Relaxed point defects in BaSr2O3 (P-3m1)

Each is one defect in a periodic cell, named by the atoms that it adds and removes. Nearby atoms may have rearranged, and its site needn't be the most stable one. Unless it was free, the lattice is the bulk crystal's, which may come from another functional.

One interstitial Cl atom (Ba9ClO27Sr18, charge -1), relaxed in r2SCAN:
55
Lattice="-11.1941 0 0 -5.5971 -9.6944 0 -5.5971 3.2315 9.1947" pbc="T T T"
Ba -11.183 -6.456 0.105
Ba -7.476 -6.457 0.106
Ba -9.329 -3.256 0.108
Ba -13.056 -3.24 0.064
Ba -5.603 -3.24 0.065
Ba -3.731 0.008 0.059
O -3.732 -2.156 1.677
O -11.168 -8.584 1.797
O -7.489 -8.584 1.799
O -13.015 -5.383 1.799
O -5.643 -5.387 1.798
O -11.176 -2.197 1.799
O -7.485 -2.197 1.798
O -9.329 -5.394 1.87
Cl -14.925 -8.623 2.069
Sr -14.927 -4.32 3.187
Sr -13.054 -1.077 3.188
Sr -5.607 -1.076 3.187
Sr -9.329 -7.533 3.258
Sr -11.185 -4.316 3.252
Sr -7.471 -4.315 3.252
Sr -16.992 -7.428 3.36
Sr -12.857 -7.426 3.362
Sr -9.33 -1.312 3.365
O -14.924 -6.422 4.64
O -16.75 -3.212 4.629
O -13.101 -3.214 4.628
O -14.928 -0.054 4.627
O -11.236 -0.028 4.641
O -7.423 -0.027 4.642
O -18.696 -6.44 4.751
O -11.153 -6.438 4.753
O -9.329 -3.285 4.752
Sr -16.747 -5.343 6.147
Sr -13.104 -5.342 6.147
Sr -14.925 -2.16 6.134
Sr -11.259 -2.145 6.143
Sr -7.399 -2.147 6.145
Sr -13.081 1.01 6.143
Sr -5.576 1.012 6.142
Sr -9.329 1.074 6.069
Sr -9.329 -5.395 6.241
O -18.332 -4.126 7.498
O -11.522 -4.12 7.497
O -9.329 -1.023 7.516
O -14.924 1.767 7.499
O -11.145 2.117 7.517
O -7.515 2.116 7.516
O -14.926 -4.321 7.611
O -16.801 -1.074 7.609
O -13.05 -1.074 7.61
O -20.526 -5.39 8.56
Ba -9.328 -3.118 9.161
Ba -12.963 3.165 9.161
Ba -5.699 3.164 9.166

One interstitial Cl atom (Ba9ClO27Sr18, charge +1), relaxed in r2SCAN:
55
Lattice="-11.1941 0 0 -5.5971 -9.6944 0 -5.5971 3.2315 9.1947" pbc="T T T"
Ba -13.039 -9.621 0.006
Ba -11.25 -6.518 0.002
Ba -7.526 -6.467 0.004
Ba -9.289 -3.256 0.045
Ba -5.627 -3.179 0.005
O -15.008 -8.671 1.644
O -7.429 -8.627 1.648
Cl -14.037 -6.983 1.646
O -5.664 -5.349 1.61
O -3.703 -2.183 1.648
O -9.347 -5.411 1.683
O -13.027 -5.31 1.686
O -11.16 -2.177 1.657
O -7.453 -2.122 1.681
O -11.11 -8.661 1.779
Sr -9.217 -7.57 3.126
Sr -16.76 -7.499 3.103
Sr -14.947 -4.363 3.105
Sr -7.441 -4.32 3.124
Sr -5.52 -1.155 3.123
Sr -13.051 -1.082 3.072
Sr -9.297 -1.117 3.148
Sr -11.137 -4.314 3.153
Sr -12.631 -7.777 3.612
O -13.071 -3.239 4.54
O -11.196 0.008 4.54
O -18.607 -6.468 4.579
O -14.91 -6.475 4.638
O -16.759 -3.27 4.577
O -9.328 -3.227 4.606
O -14.909 -0.015 4.621
O -11.038 -6.448 4.662
O -7.4 -0.136 4.655
Sr -11.297 -2.099 5.879
Sr -13.095 -5.381 6.041
Sr -9.278 -5.447 6.01
Sr -7.386 -2.169 6.011
Sr -9.35 1.1 6.041
Sr -16.775 -5.393 6.05
Sr -14.905 -2.192 6.057
Sr -13.024 1.072 6.054
Sr -5.447 0.989 6.199
O -11.321 -4.412 7.385
O -9.309 -0.927 7.384
O -18.721 -4.273 7.497
O -14.96 -4.319 7.53
O -12.983 -1.122 7.483
O -7.425 2.121 7.483
O -11.215 2.188 7.525
O -16.738 -1.117 7.561
O -14.863 2.129 7.561
Ba -9.654 -3.053 8.525
Ba -11.215 -6.471 9.139
Ba -7.474 0 9.143
Ba -9.322 3.221 9.173

One interstitial Cl atom (Ba9ClO27Sr18, charge +3), relaxed in r2SCAN:
55
Lattice="-11.1941 0 0 -5.5971 -9.6944 0 -5.5971 3.2315 9.1947" pbc="T T T"
Ba -13.085 -9.651 0.008
Ba -5.635 -9.653 0.008
Ba -11.245 -6.464 0
Ba -7.477 -6.466 -0.001
Ba -13.081 -3.276 0.001
Ba -9.361 -9.602 0.221
O -14.955 -8.659 1.617
O -7.349 -2.254 1.578
O -11.344 -2.244 1.589
O -11.227 -8.582 1.742
O -7.486 -8.586 1.749
O -13.119 -5.435 1.706
O -5.598 -5.443 1.708
O -9.358 -5.348 1.652
O -3.753 -2.145 1.663
Sr -9.335 -1.608 2.615
Sr -11.274 -4.405 3.125
Sr -7.438 -4.413 3.125
Sr -14.958 -4.316 3.142
Sr -13.113 -1.116 3.12
Sr -5.609 -1.113 3.119
Sr -16.772 -7.559 3.159
Sr -13.147 -7.572 3.161
Sr -9.362 -7.526 3.188
O -9.359 -3.304 4.483
O -18.669 -6.475 4.616
O -11.245 -6.475 4.615
O -13.07 -3.221 4.579
O -5.649 -3.221 4.578
O -11.342 0.007 4.617
Cl -9.412 -0.001 4.595
O -7.414 -0.013 4.579
O -3.758 -0.003 4.597
O -14.956 -6.395 4.709
Sr -14.958 -2.174 6.009
Sr -11.173 -2.143 6.04
Sr -7.555 -2.128 6.032
Sr -9.359 -5.38 6.055
Sr -16.873 -5.288 6.068
Sr -13.041 -5.291 6.07
Sr -13.123 1.118 6.078
Sr -5.616 1.109 6.069
Sr -9.351 1.601 6.58
O -16.831 -1.113 7.445
O -18.715 -4.259 7.49
O -14.957 -4.35 7.543
O -11.198 -4.26 7.488
O -13.086 -1.112 7.452
O -14.959 2.142 7.534
O -9.359 -1.03 7.575
O -11.349 2.248 7.614
O -7.357 2.244 7.607
Ba -14.963 -0.097 8.972
Ba -9.36 -3.232 9.193
Ba -11.228 -0.049 9.186

One interstitial Cl atom (Ba9ClO27Sr18, atomic moments summing to 0.9 μB), relaxed in r2SCAN:
55
Lattice="-11.1941 0 0 -5.5971 -9.6944 0 -5.5971 3.2315 9.1947" pbc="T T T"
Ba -0.205 -0.149 0.033
Ba -11.162 -6.456 0.116
Ba -7.458 -6.468 0.138
Ba -3.709 -6.199 0.055
Ba -9.32 -3.267 0.118
Ba -13.06 -3.23 0.066
Ba -5.643 -3.171 0.083
Ba -3.806 0.009 0.077
O -3.705 -2.173 1.697
O -11.181 -8.604 1.78
O -7.474 -8.61 1.797
O -12.993 -5.39 1.809
O -5.619 -5.387 1.8
O -11.162 -2.211 1.807
O -7.475 -2.176 1.78
O -9.284 -5.416 1.852
Cl -14.914 -8.631 1.98
Sr -9.317 -7.559 3.243
Sr -14.919 -4.299 3.212
Sr -11.182 -4.317 3.246
Sr -7.446 -4.313 3.241
Sr -13.061 -1.092 3.212
Sr -5.622 -1.07 3.179
Sr -12.853 -7.453 3.355
Sr -16.968 -7.444 3.367
Sr -9.306 -1.306 3.358
O -14.908 -6.444 4.646
O -18.675 -6.456 4.745
O -11.14 -6.459 4.739
O -9.31 -3.287 4.742
O -16.752 -3.223 4.653
O -13.071 -3.234 4.664
O -14.919 -0.046 4.652
O -11.211 -0.036 4.653
O -7.419 -0.031 4.666
Sr -13.11 -5.39 6.132
Sr -9.325 -5.397 6.125
Sr -16.728 -5.346 6.134
Sr -11.221 -2.127 6.136
Sr -13.072 0.993 6.132
Sr -9.317 1.064 6.081
Sr -14.91 -2.169 6.154
Sr -7.39 -2.166 6.163
Sr -5.558 1.008 6.157
O -11.411 -4.207 7.496
O -9.332 -1.019 7.525
O -7.522 2.114 7.526
O -14.875 -4.326 7.609
O -18.352 -4.209 7.552
O -16.794 -1.079 7.619
O -13.022 -1.117 7.612
O -14.874 1.844 7.553
O -11.187 2.141 7.559
O -20.882 -5.162 8.41
Ba -18.712 -6.431 9.001

One interstitial Cl atom (Ba9ClO27Sr18, charge +2, atomic moments summing to 0.9 μB), relaxed in r2SCAN:
55
Lattice="-11.1941 0 0 -5.5971 -9.6944 0 -5.5971 3.2315 9.1947" pbc="T T T"
Ba -13.051 -9.621 0.021
Ba -11.253 -6.517 0.014
Ba -9.294 -3.254 0.043
O -7.422 -8.616 1.641
O -5.652 -5.338 1.597
O -3.711 -2.185 1.647
O -15.014 -8.659 1.654
Cl -14.054 -6.968 1.663
O -9.342 -5.409 1.689
O -13.042 -5.304 1.68
O -11.164 -2.172 1.657
O -7.45 -2.132 1.69
O -11.107 -8.667 1.777
Sr -9.22 -7.566 3.125
Sr -16.77 -7.501 3.103
Sr -14.939 -4.352 3.107
Sr -7.452 -4.317 3.13
Sr -5.526 -1.156 3.124
Sr -13.049 -1.081 3.07
Sr -9.298 -1.117 3.149
Sr -11.144 -4.314 3.155
Sr -12.62 -7.787 3.605
O -13.077 -3.236 4.532
O -11.198 0.018 4.534
O -18.601 -6.477 4.581
O -14.912 -6.477 4.634
O -16.756 -3.277 4.58
O -9.328 -3.229 4.607
O -14.907 -0.016 4.622
O -11.037 -6.449 4.662
O -7.4 -0.14 4.656
Sr -11.294 -2.102 5.876
Sr -13.086 -5.381 6.043
Sr -9.275 -5.447 6.007
Sr -7.389 -2.169 6.009
Sr -9.341 1.085 6.037
Sr -16.792 -5.387 6.054
Sr -14.904 -2.192 6.062
Sr -13.024 1.071 6.06
Sr -5.452 0.988 6.205
O -11.322 -4.41 7.38
O -9.312 -0.92 7.391
O -18.704 -4.283 7.498
O -14.961 -4.327 7.527
O -12.987 -1.125 7.479
O -7.43 2.127 7.471
O -11.202 2.184 7.524
O -16.74 -1.128 7.566
O -14.855 2.129 7.561
Ba -9.637 -3.064 8.506
Ba -11.209 -6.479 9.138
Ba -7.464 0.01 9.144
Ba -13.126 -3.231 9.191
Ba -11.233 0.057 9.192
Ba -9.311 3.218 9.178

One interstitial Al atom (AlBa9O27Sr18, charge +3), relaxed in r2SCAN:
55
Lattice="-11.1941 0 0 -5.5971 -9.6944 0 -5.5971 3.2315 9.1947" pbc="T T T"
Ba -14.945 -6.473 0.03
Ba -7.444 -6.473 0.029
Ba -13.068 -3.219 0.025
Ba -9.323 -3.219 0.025
Ba -7.477 -0.023 0.028
Ba -3.719 -0.025 0.027
Ba -11.195 -6.465 0.082
O -11.194 -8.63 1.712
O -13.069 -5.387 1.716
O -9.32 -5.387 1.715
O -5.597 -5.349 1.689
O -7.427 -2.182 1.691
O -3.77 -2.184 1.691
O -15.327 -8.849 1.771
O -7.064 -8.849 1.77
O -11.195 -1.695 1.774
Al -11.196 -0.001 2.328
Sr -14.946 -4.304 3.142
Sr -7.444 -4.304 3.142
Sr -5.598 -1.103 3.138
Sr -13.036 -7.534 3.193
Sr -9.353 -7.533 3.193
Sr -11.194 -4.344 3.19
Sr -16.791 -7.147 3.308
Sr -13.403 -1.278 3.302
Sr -8.988 -1.277 3.303
O -11.195 -0.002 4.135
O -11.194 -6.466 4.591
O -14.9 -6.44 4.626
O -7.488 -6.441 4.626
O -13.075 -3.271 4.625
O -9.316 -3.27 4.626
O -16.792 -3.237 4.648
O -7.425 -0.002 4.628
O -3.771 -0.004 4.628
Sr -13.134 -5.349 6.012
Sr -9.256 -5.35 6.012
Sr -5.597 0.985 6.012
Sr -11.196 -2.193 6.066
Sr -13.084 1.082 6.062
Sr -9.307 1.083 6.063
Sr -16.791 -5.339 6.184
Sr -14.968 -2.189 6.185
Sr -7.42 -2.188 6.186
O -11.194 -4.219 7.467
O -13.072 -1.09 7.538
O -9.319 -1.09 7.536
O -14.838 2.097 7.463
O -7.552 2.096 7.463
O -11.196 2.158 7.532
O -18.682 -4.333 7.594
O -14.902 -4.332 7.595
O -16.791 -1.053 7.591
Ba -11.195 -6.478 8.598
Ba -11.194 -0.006 9.175

One interstitial Al atom (AlBa9O27Sr18, charge +1), relaxed in r2SCAN:
55
Lattice="-11.1941 0 0 -5.5971 -9.6944 0 -5.5971 3.2315 9.1947" pbc="T T T"
Ba -13.063 -3.302 0.004
Ba -9.285 -3.242 0.031
Ba -5.646 -3.24 0.027
Al -13.065 -7.437 1.392
O -7.465 -8.617 1.598
O -11.205 -2.141 1.611
O -3.724 -2.141 1.613
O -9.33 -5.384 1.688
O -5.6 -5.38 1.687
O -7.465 -2.125 1.666
O -14.55 -8.346 1.878
O -11.577 -8.344 1.877
O -13.063 -5.745 1.973
Sr -16.764 -7.505 3.11
Sr -9.358 -7.507 3.113
Sr -14.942 -4.363 3.117
Sr -11.181 -4.363 3.115
Sr -7.465 -4.311 3.136
Sr -13.061 -1.071 3.066
Sr -9.281 -1.069 3.11
Sr -5.648 -1.069 3.109
Sr -13.06 -7.571 3.958
O -7.464 -6.525 4.513
O -9.374 -3.203 4.529
O -5.554 -3.2 4.528
O -11.182 0.002 4.549
O -3.748 -0.001 4.549
O -13.061 -3.237 4.551
O -15.007 -6.446 4.687
O -11.117 -6.442 4.688
O -7.465 -0.119 4.684
Sr -16.801 -5.382 5.985
Sr -9.321 -5.384 5.985
Sr -7.465 -2.194 6.009
Sr -14.898 -2.142 5.965
Sr -11.225 -2.14 5.963
Sr -13.063 1.048 5.98
Sr -13.062 -5.281 6.131
Sr -9.431 1 6.16
Sr -5.497 1.002 6.16
O -18.658 -4.366 7.194
O -13.06 -1.083 7.434
O -14.894 -4.366 7.462
O -11.229 -4.368 7.461
O -16.805 -1.059 7.498
O -9.315 -1.062 7.497
O -14.956 2.121 7.501
O -11.167 2.123 7.497
O -7.464 2.119 7.583
Ba -18.657 -6.526 8.891
Ba -16.605 -3.161 8.917
Ba -9.523 -3.159 8.919
Ba -14.932 -6.465 9.159
Ba -11.19 -6.462 9.162
Ba -13.062 -3.159 9.175

One interstitial Al atom (AlBa9O27Sr18, charge +2, atomic moments summing to 0.5 μB), loosely relaxed in r2SCAN:
55
Lattice="-11.1941 0 0 -5.5971 -9.6944 0 -5.5971 3.2315 9.1947" pbc="T T T"
Ba -7.464 -6.416 0.017
Ba -9.295 -3.248 0.028
Ba -5.633 -3.244 0.027
Al -13.064 -7.505 1.443
O -7.467 -8.619 1.601
O -11.199 -2.151 1.607
O -3.729 -2.15 1.611
O -9.35 -5.399 1.654
O -5.58 -5.394 1.654
O -7.465 -2.128 1.658
O -11.571 -8.378 1.849
O -14.555 -8.381 1.851
O -13.063 -5.784 1.872
Sr -16.766 -7.502 3.113
Sr -9.356 -7.502 3.119
Sr -14.948 -4.362 3.12
Sr -11.174 -4.36 3.119
Sr -7.465 -4.314 3.123
Sr -13.059 -1.07 3.053
Sr -9.284 -1.077 3.117
Sr -5.647 -1.075 3.113
Sr -13.061 -7.552 4.005
O -7.463 -6.492 4.532
O -13.062 -3.249 4.533
O -9.352 -3.216 4.534
O -5.576 -3.213 4.531
O -11.18 0.009 4.543
O -3.75 0.004 4.54
O -15.011 -6.425 4.691
O -11.113 -6.422 4.691
O -7.464 -0.105 4.688
Sr -11.235 -2.137 5.949
Sr -16.805 -5.376 5.992
Sr -9.316 -5.38 5.992
Sr -7.464 -2.175 6.001
Sr -14.888 -2.139 5.951
Sr -13.065 1.034 5.959
Sr -13.063 -5.25 6.143
Sr -9.445 1.001 6.16
Sr -5.481 1.003 6.157
O -18.659 -4.323 7.353
O -13.06 -1.084 7.439
O -14.895 -4.328 7.486
O -11.227 -4.329 7.482
O -16.787 -1.053 7.494
O -9.334 -1.056 7.493
O -14.948 2.129 7.495
O -11.178 2.13 7.49
O -7.464 2.145 7.582
Ba -16.643 -3.159 8.889
Ba -9.484 -3.158 8.891
Ba -13.06 3.089 8.896
Ba -14.937 -6.467 9.167
Ba -11.187 -6.462 9.168
Ba -7.466 -0.029 9.175

One interstitial Ag atom (AgBa9O27Sr18, charge +1), loosely relaxed in r2SCAN:
55
Lattice="-11.1941 0 0 -5.5971 -9.6944 0 -5.5971 3.2315 9.1947" pbc="T T T"
Ba -14.945 -6.483 0.034
Ba -7.446 -6.48 0.04
Ba -13.05 -3.215 0.034
Ba -9.335 -3.21 0.044
Ba -7.492 -0.009 0.038
Ba -3.709 -0.003 0.046
Ba -11.194 -6.464 0.071
O -11.199 -8.618 1.712
O -13.065 -5.386 1.711
O -9.328 -5.388 1.71
O -5.594 -5.367 1.701
O -7.441 -2.165 1.699
O -3.753 -2.172 1.691
O -14.857 -8.572 1.779
O -7.524 -8.58 1.775
O -11.2 -2.231 1.785
Ag -11.185 0.001 1.775
Sr -14.961 -4.286 3.13
Sr -7.431 -4.291 3.122
Sr -5.591 -1.122 3.126
Sr -13.052 -7.535 3.168
Sr -9.336 -7.539 3.161
Sr -11.193 -4.33 3.164
Sr -16.793 -7.345 3.28
Sr -13.234 -1.174 3.27
Sr -9.156 -1.18 3.275
O -14.935 -6.417 4.615
O -7.456 -6.417 4.616
O -16.799 -3.235 4.645
O -13.105 -3.245 4.615
O -9.281 -3.246 4.618
O -11.195 -0.01 4.552
O -7.426 -0.036 4.615
O -3.769 -0.032 4.622
O -11.192 -6.46 4.73
Sr -13.18 -5.315 5.95
Sr -9.21 -5.317 5.955
Sr -5.603 0.931 5.955
Sr -16.79 -5.371 6.141
Sr -14.945 -2.175 6.134
Sr -7.446 -2.165 6.146
Sr -11.195 -2.134 6.066
Sr -13.028 1.06 6.061
Sr -9.357 1.057 6.057
O -11.197 -4.175 7.444
O -14.801 2.079 7.437
O -7.596 2.082 7.439
O -13.077 -1.087 7.538
O -9.323 -1.083 7.543
O -11.191 2.16 7.544
O -18.662 -4.317 7.557
O -14.918 -4.318 7.558
O -16.785 -1.067 7.556
Ba -11.198 -6.474 8.267
Ba -11.203 -0.009 9.166

One interstitial Ag atom (AgBa9O27Sr18, charge +3), relaxed in r2SCAN:
55
Lattice="-11.1941 0 0 -5.5971 -9.6944 0 -5.5971 3.2315 9.1947" pbc="T T T"
Ba -14.854 -6.565 0.051
Ba -11.069 -0.017 0.052
Ba -12.903 -3.319 0.253
O -7.611 -8.717 1.483
O -5.584 -5.209 1.485
O -11.304 -8.648 1.598
O -3.718 -2.164 1.595
O -7.495 -2.039 1.602
O -13.007 -5.447 1.739
O -9.222 -5.447 1.68
O -11.113 -2.167 1.744
O -15.347 -8.371 2.617
Sr -6.269 -7.152 2.618
Sr -9.472 -7.557 3.085
Sr -14.903 -4.297 3.086
Sr -7.525 -4.178 3.081
Sr -13.063 -1.103 3.085
Sr -5.6 -1.074 3.094
Sr -12.997 -7.551 3.185
Sr -11.151 -4.335 3.205
Sr -9.283 -1.124 3.186
O -7.508 -6.433 4.54
O -5.584 -3.258 4.527
O -3.705 -0.005 4.533
O -11.175 -6.506 4.625
O -14.834 -6.356 4.613
O -13.027 -3.248 4.598
O -9.282 -3.226 4.624
O -11.238 -0.133 4.612
Ag -10.256 1.614 4.618
O -7.368 -0.052 4.672
Sr -13.1 1.011 5.948
Sr -16.756 -5.319 5.957
Sr -14.926 -2.162 5.971
Sr -12.977 -5.407 6.083
Sr -9.29 -5.41 6.052
Sr -7.351 -2.302 6.085
Sr -11.132 -2.214 6.083
Sr -5.417 1.052 6.088
Sr -8.631 0.672 6.578
O -10.786 1.912 6.657
O -13.055 -1.037 7.445
O -14.956 -4.338 7.451
O -16.821 -1.064 7.493
O -18.603 -4.438 7.569
O -11.153 -4.333 7.577
O -14.787 2.17 7.562
O -9.246 -1.322 7.713
O -7.21 2.207 7.707
Ba -13.137 -3.185 8.912
Ba -12.768 3.06 8.932
Ba -11.146 -0.044 9.146
Ba -9.268 3.201 9.142
Ba -16.756 -3.245 9.188
Ba -14.897 -0.026 9.189

One interstitial Ag atom (AgBa9O27Sr18, charge -1), relaxed in r2SCAN:
55
Lattice="-11.1941 0 0 -5.5971 -9.6944 0 -5.5971 3.2315 9.1947" pbc="T T T"
Ba -13.062 -3.305 0.032
Ba -9.313 -3.237 0.026
Ba -5.619 -3.234 0.023
Ba -11.188 -0.002 0.005
Ag -13.073 -7.488 1.054
O -15.043 -8.649 1.724
O -11.082 -8.645 1.718
O -7.469 -8.593 1.656
O -9.291 -5.354 1.736
O -5.641 -5.351 1.734
O -7.466 -2.17 1.733
O -11.196 -2.143 1.665
O -3.735 -2.14 1.666
O -13.063 -5.258 1.822
Sr -16.799 -7.534 3.119
Sr -9.325 -7.529 3.126
Sr -14.937 -4.308 3.131
Sr -11.185 -4.31 3.134
Sr -13.059 -1.077 3.083
Sr -9.325 -1.063 3.116
Sr -5.606 -1.062 3.117
Sr -7.465 -4.303 3.174
Sr -13.06 -7.524 3.642
O -18.656 -6.501 4.602
O -14.962 -6.453 4.637
O -11.162 -6.452 4.639
O -16.768 -3.214 4.601
O -13.061 -3.207 4.598
O -9.353 -3.213 4.6
O -14.907 -0.016 4.588
O -11.216 -0.016 4.589
O -7.465 -0.031 4.628
Sr -16.796 -5.387 6.043
Sr -9.326 -5.389 6.038
Sr -7.464 -2.182 6.047
Sr -14.905 -2.138 6
Sr -11.218 -2.138 5.997
Sr -13.062 1.037 6.008
Sr -13.061 -5.342 6.121
Sr -9.365 1.038 6.121
Sr -5.56 1.036 6.117
O -18.658 -4.359 7.333
O -14.88 -4.351 7.459
O -11.24 -4.356 7.459
O -16.797 -1.053 7.454
O -13.057 -1.101 7.479
O -9.323 -1.055 7.453
O -14.973 2.107 7.464
O -11.151 2.106 7.463
O -7.462 2.12 7.483
Ba -16.514 -3.093 9.012
Ba -9.617 -3.087 9.008
Ba -13.06 2.972 8.999
Ba -13.065 -3.168 9.173
Ba -9.336 3.227 9.192

One interstitial Ag atom (AgBa9O27Sr18, charge +2, atomic moments summing to 0.9 μB), relaxed in r2SCAN:
55
Lattice="-11.1941 0 0 -5.5971 -9.6944 0 -5.5971 3.2315 9.1947" pbc="T T T"
Ba -7.443 -6.45 0.006
Ba -3.749 -6.45 0.007
Ba -9.318 -3.223 0.015
Ba -1.883 -3.225 0.011
Ba -7.479 -0.004 0.021
Ba -3.718 -0.01 0.015
Ba -11.2 -6.459 0.059
O -11.19 -8.611 1.708
O -13.063 -5.397 1.711
O -9.327 -5.403 1.706
O -5.599 -5.361 1.693
O -11.2 -2.219 1.737
O -7.453 -2.153 1.704
O -3.745 -2.154 1.704
O -15.001 -8.599 1.756
O -7.383 -8.605 1.75
Ag -11.187 -0.117 1.881
Sr -14.958 -4.3 3.122
Sr -7.436 -4.303 3.121
Sr -5.598 -1.102 3.124
Sr -13.051 -7.532 3.17
Sr -9.335 -7.53 3.174
Sr -11.192 -4.35 3.17
Sr -16.792 -7.328 3.276
Sr -13.296 -1.203 3.331
Sr -9.09 -1.205 3.335
O -11.194 -0.013 4.529
O -18.65 -6.427 4.616
O -14.93 -6.427 4.612
O -13.102 -3.255 4.615
O -9.288 -3.252 4.619
O -16.795 -3.226 4.636
O -7.428 -0.014 4.625
O -3.769 -0.017 4.623
O -11.196 -6.47 4.668
Sr -13.179 -5.321 5.963
Sr -9.215 -5.323 5.961
Sr -11.198 -2.132 6.049
Sr -5.597 0.952 5.97
Sr -16.788 -5.349 6.135
Sr -14.967 -2.184 6.149
Sr -13.041 1.067 6.057
Sr -9.352 1.071 6.061
Sr -7.421 -2.181 6.153
O -11.195 -4.174 7.431
O -14.816 2.099 7.445
O -7.573 2.098 7.444
O -13.074 -1.075 7.539
O -9.32 -1.076 7.534
O -18.676 -4.322 7.557
O -14.909 -4.319 7.563
O -16.79 -1.06 7.558
O -11.199 2.186 7.564
Ba -11.197 -6.443 8.327
Ba -11.193 0.005 9.176

One interstitial F atom (Ba9FO27Sr18, charge -1), relaxed in r2SCAN:
55
Lattice="-11.1941 0 0 -5.5971 -9.6944 0 -5.5971 3.2315 9.1947" pbc="T T T"
Ba -7.464 -6.476 0.015
Ba -9.34 -3.227 0.014
Ba -5.589 -3.227 0.014
Ba -3.72 -0.013 -0.001
Ba -0.017 -0.013 0.001
F -13.061 -7.544 0.876
O -7.465 -8.61 1.678
O -9.308 -5.373 1.683
O -5.622 -5.373 1.684
O -11.192 -2.159 1.679
O -7.465 -2.18 1.685
O -3.737 -2.158 1.68
O -15.194 -8.768 1.753
O -10.929 -8.767 1.754
O -13.06 -5.083 1.757
Sr -16.805 -7.558 3.14
Sr -9.317 -7.557 3.143
Sr -14.918 -4.292 3.141
Sr -11.203 -4.29 3.143
Sr -13.06 -1.074 3.13
Sr -9.351 -1.076 3.139
Sr -5.58 -1.075 3.139
Sr -13.062 -7.54 3.167
Sr -7.467 -4.31 3.157
O -18.657 -6.477 4.611
O -14.915 -6.472 4.584
O -11.211 -6.473 4.586
O -16.781 -3.223 4.606
O -13.062 -3.194 4.636
O -9.341 -3.222 4.61
O -14.898 -0.02 4.639
O -11.226 -0.02 4.64
O -7.465 0.015 4.586
Sr -16.798 -5.381 6.043
Sr -9.323 -5.382 6.04
Sr -7.462 -2.165 6.043
Sr -13.064 -5.388 6.051
Sr -14.92 -2.155 6.058
Sr -11.206 -2.154 6.057
Sr -13.063 1.064 6.056
Sr -9.327 1.078 6.055
Sr -5.601 1.075 6.054
O -18.658 -4.31 7.318
O -7.464 2.155 7.446
O -14.914 -4.309 7.513
O -11.208 -4.311 7.512
O -16.783 -1.067 7.51
O -9.339 -1.069 7.508
O -14.934 2.143 7.508
O -11.192 2.141 7.508
O -13.063 -1.079 7.559
Ba -16.734 -3.198 9.153
Ba -9.389 -3.198 9.155
Ba -7.465 0.013 9.193
Ba -13.062 3.159 9.156

One interstitial F atom (Ba9FO27Sr18, charge +1), loosely relaxed in r2SCAN:
55
Lattice="-11.1941 0 0 -5.5971 -9.6944 0 -5.5971 3.2315 9.1947" pbc="T T T"
Ba -7.488 -6.429 0.042
Ba -5.669 -3.201 0.05
Ba -9.32 -9.661 0.058
Ba -13.029 -9.638 0.068
Ba -14.956 -6.491 0.067
Ba -11.187 -6.411 0.064
Ba -9.387 -3.167 0.083
Ba -11.202 -0.01 0.077
O -11.757 -2.411 1.344
O -11.164 -8.571 1.739
O -7.423 -8.596 1.748
O -13.091 -5.392 1.706
O -5.597 -5.366 1.726
O -9.315 -5.314 1.728
O -3.782 -2.115 1.723
O -14.888 -8.566 1.776
O -7.424 -2.08 1.772
O -10.787 -1.798 2.196
Sr -16.786 -7.432 3.143
Sr -13.141 -1.089 3.118
Sr -9.311 -7.488 3.196
Sr -13.017 -7.448 3.187
Sr -14.918 -4.273 3.165
Sr -11.195 -4.255 3.169
Sr -7.462 -4.271 3.196
Sr -5.529 -1.028 3.197
Sr -9.014 -0.946 3.301
O -14.944 -6.447 4.649
O -11.172 -6.383 4.642
O -16.788 -3.197 4.645
O -13.059 -3.174 4.613
O -14.856 0.037 4.638
O -18.631 -6.453 4.657
O -9.292 -3.194 4.685
F -11.192 0.09 4.689
O -7.378 0.101 4.729
Sr -16.782 -5.337 6.115
Sr -13.063 -5.348 6.107
Sr -9.318 -5.346 6.103
Sr -11.209 -2.223 6.112
Sr -7.43 -2.174 6.104
Sr -14.933 -2.12 6.124
Sr -5.574 1.126 6.126
Sr -9.288 1.195 6.134
Sr -13.122 1.148 6.164
O -9.477 -1.075 7.41
O -7.478 2.182 7.544
O -18.651 -4.255 7.592
O -14.916 -4.28 7.566
O -11.216 -4.305 7.576
O -16.798 -1.033 7.571
O -13.108 -1.024 7.577
O -14.889 2.202 7.586
O -11.176 2.168 7.552
Ba -7.714 -0.134 9.007

One interstitial F atom (Ba9FO27Sr18, atomic moments summing to 0.9 μB), loosely relaxed in r2SCAN:
55
Lattice="-11.1941 0 0 -5.5971 -9.6944 0 -5.5971 3.2315 9.1947" pbc="T T T"
Ba -7.466 -6.468 0.019
Ba -9.336 -3.221 0.014
Ba -5.593 -3.22 0.016
F -13.063 -7.52 0.897
O -15.185 -8.773 1.745
O -10.938 -8.772 1.747
O -7.463 -8.609 1.68
O -9.32 -5.374 1.682
O -5.61 -5.378 1.681
O -13.06 -5.087 1.748
O -11.195 -2.161 1.683
O -7.467 -2.174 1.686
O -3.733 -2.162 1.683
Sr -16.818 -7.548 3.143
Sr -9.303 -7.548 3.145
Sr -14.937 -4.282 3.149
Sr -13.061 -1.075 3.129
Sr -9.351 -1.094 3.147
Sr -5.579 -1.095 3.144
Sr -13.062 -7.544 3.204
Sr -11.187 -4.28 3.152
Sr -7.464 -4.313 3.151
O -18.658 -6.479 4.61
O -14.91 -6.478 4.578
O -11.216 -6.48 4.576
O -16.781 -3.228 4.604
O -13.063 -3.211 4.629
O -9.34 -3.229 4.603
O -14.905 -0.015 4.634
O -11.219 -0.013 4.635
O -7.463 0.019 4.585
Sr -16.798 -5.384 6.042
Sr -9.326 -5.386 6.039
Sr -7.464 -2.163 6.038
Sr -13.06 -5.375 6.054
Sr -14.913 -2.146 6.062
Sr -11.212 -2.148 6.058
Sr -13.064 1.059 6.064
Sr -9.346 1.065 6.055
Sr -5.581 1.066 6.056
O -18.66 -4.314 7.328
O -14.916 -4.317 7.505
O -11.206 -4.316 7.507
O -16.792 -1.074 7.508
O -9.333 -1.074 7.506
O -11.183 2.149 7.509
O -7.463 2.146 7.466
O -14.942 2.151 7.511
O -13.06 -1.08 7.558
Ba -16.72 -3.195 9.141
Ba -9.404 -3.193 9.142
Ba -13.061 3.163 9.149
Ba -7.466 0.022 9.174
Ba -9.311 3.225 9.193
Ba -5.62 3.226 9.193
